Relaxed surfaces of La5RuTl2 (Pbam)

Miller indices refer to the conventional cell with roughly a = 8.3 Å, b = 12.6 Å, c = 4.9 Å. A slab's termination, or an adsorbate's site, needn't be the most stable one. Unless it was free, the lattice is the bulk crystal's, which may come from another functional.

A (100) slab (20 La, 4 Ru and 8 Tl atoms), relaxed in r2SCAN:
32
Lattice="4.8915 0 0 0 12.5952 0 0 0 31.1704" pbc="T T F"
La 2.446 11.607 7.964
La 0 2.361 8.43
Tl 2.446 8.49 8.846
La 0 6.283 8.873
Ru 0 0.142 9.43
Tl 2.446 4.199 9.833
La 0 10.076 10.563
La 2.446 0.926 10.984
La 2.446 7.106 11.861
La 0 3.887 12.336
Tl 2.446 10.443 12.901
Ru 0 6.229 13.418
La 0 0.019 13.53
Tl 2.446 2.181 14.176
La 0 8.78 14.607
La 2.446 5.438 15.007
La 2.446 11.736 16.163
La 0 2.483 16.564
Tl 2.446 8.478 16.995
La 0 6.317 17.64
Ru 0 12.526 17.753
Tl 2.446 4.146 18.27
La 0 10.184 18.835
La 2.446 0.808 19.309
La 2.446 7.223 20.186
La 0 3.778 20.607
Tl 2.446 10.497 21.337
Ru 0 6.44 21.74
Tl 2.446 2.192 22.325
La 0 12.581 22.297
La 0 8.658 22.74
La 2.446 5.309 23.206

A (201) slab (40 La, 8 Ru and 16 Tl atoms), relaxed in r2SCAN with the first 28 atoms held:
64
Lattice="12.5952 0 0 0 12.8336 0 0 0 27.3354" pbc="T T F"
La 10.133 5.484 11.243
La 8.76 11.901 11.243
La 11.709 1.911 11.672
La 7.184 8.328 11.672
Ru 0 4.769 12.085
La 6.298 4.769 12.085
La 0 11.186 12.085
Ru 6.298 11.186 12.085
La 5.412 1.21 12.497
La 0.886 7.627 12.497
La 2.462 4.054 12.927
La 3.835 10.471 12.927
Tl 2.135 0.628 13.184
Tl 4.162 7.045 13.184
Tl 8.433 6.222 14.152
Tl 10.46 12.639 14.152
La 8.76 2.796 14.409
La 10.133 9.213 14.409
La 11.709 5.64 14.838
La 7.184 12.057 14.838
La 0 2.081 15.251
Ru 6.298 2.081 15.251
Ru 0 8.498 15.251
La 6.298 8.498 15.251
La 5.412 4.939 15.663
La 0.886 11.356 15.663
La 3.835 1.366 16.093
La 2.462 7.783 16.093
Tl 10.507 4.938 7.991
Tl 8.386 11.355 7.991
La 10.155 1.541 8.262
La 8.738 7.958 8.262
La 7.169 4.515 8.468
La 11.724 10.932 8.468
La 6.273 0.893 8.948
La 0.024 7.309 8.948
La 0.835 3.806 9.301
La 5.463 10.223 9.301
Ru 12.271 0.573 9.578
Ru 6.622 6.99 9.578
La 2.399 0.23 9.822
La 3.898 6.647 9.822
Tl 4.144 3.225 9.901
Tl 2.153 9.642 9.901
Tl 8.355 2.476 10.932
Tl 10.538 8.893 10.932
Tl 2.057 4.374 16.404
Tl 4.24 10.791 16.404
Tl 10.442 3.625 17.435
Tl 8.451 10.042 17.435
La 10.196 0.203 17.514
La 8.697 6.62 17.514
Ru 5.974 6.277 17.757
Ru 0.324 12.694 17.757
La 7.132 3.044 18.035
La 11.761 9.461 18.035
La 12.571 5.958 18.387
La 6.322 12.374 18.387
La 0.871 2.336 18.867
La 5.426 8.752 18.867
La 3.857 5.309 19.074
La 2.44 11.726 19.074
Tl 4.209 1.912 19.344
Tl 2.088 8.329 19.344

A (010) slab (10 La, 2 Ru and 4 Tl atoms), relaxed in r2SCAN:
16
Lattice="4.8915 0 0 0 8.3065 0 0 0 26.862" pbc="T T F"
La 0 3.009 7.976
Tl 2.446 0.794 8.265
La 2.446 5.761 9.492
Ru 0 4.242 10.187
La 0 8.056 10.181
La 2.446 2.598 11.091
Tl 2.446 7.669 12.407
La 0 5.248 12.79
La 0 1.095 14.072
Tl 2.446 3.516 14.455
La 2.446 6.752 15.771
Ru 0 0.089 16.675
La 0 3.903 16.681
La 2.446 1.608 17.37
Tl 2.446 4.947 18.597
La 0 7.163 18.886

A (110) slab (20 La, 4 Ru and 8 Tl atoms), relaxed in r2SCAN with the first 12 atoms held:
32
Lattice="4.8915 0 0 0 15.0876 0 0 0 30.1538" pbc="T T F"
La 0 11.74 12.366
La 2.446 8.445 12.726
Tl 2.446 3.035 13.694
La 2.446 14.509 13.702
La 0 5.412 14.21
Tl 2.446 11.278 14.754
La 0 1.602 15.4
La 0 9.146 15.4
Tl 2.446 7.014 16.045
La 0 12.88 16.589
Tl 2.446 0.17 17.105
La 2.446 3.783 17.097
Tl 2.446 6.839 8.212
La 0 4.558 8.377
Tl 2.446 2.464 9.317
La 0 8.444 9.712
Tl 2.446 10.71 10.169
La 2.446 14.148 10.157
La 2.446 5.241 11.19
La 0 1.903 11.523
Ru 0 6.833 12.018
Ru 0 14.359 12.137
La 2.446 9.939 18.096
La 0 6.635 18.381
Ru 0 3.973 18.968
Ru 0 11.44 19.042
La 0 1.362 19.269
La 2.446 13.191 19.656
La 2.446 4.25 20.576
Tl 2.446 7.7 20.72
La 0 10.018 21.027
La 0 6.155 22.12
